Relaxed crystal structures

Sc2TiAs2 (P4/nmm), no spin, relaxed in r2SCAN:
{"group": "P4/nmm", "origin": 2, "cell": {"a": 3.858, "c": 12.824}, "sites": [["Ti", "2a", 0.75, 0.25, 0], ["Sc", "2c", 0.25, 0.25, 0.1954], ["As", "2c", 0.25, 0.25, 0.8498], ["As", "2c", 0.25, 0.25, 0.3975], ["Sc", "2c", 0.25, 0.25, 0.6074]]}

LuTiSb (I4/mmm), relaxed in r2SCAN:
{"group": "I4/mmm", "cell": {"a": 4.184, "c": 15.515}, "sites": [["Lu", "4e", 0, 0, 0.1709], ["Ti", "4c", 0, 0.5, 0], ["Sb", "4e", 0, 0, 0.3683]]}

TiCoPt (I4mm), relaxed in r2SCAN:
{"group": "I4mm", "cell": {"a": 3.139, "c": 8.628}, "sites": [["Ti", "2a", 0, 0, 0], ["Pt", "2a", 0, 0, 0.3302], ["Co", "2a", 0, 0, 0.6523]]}
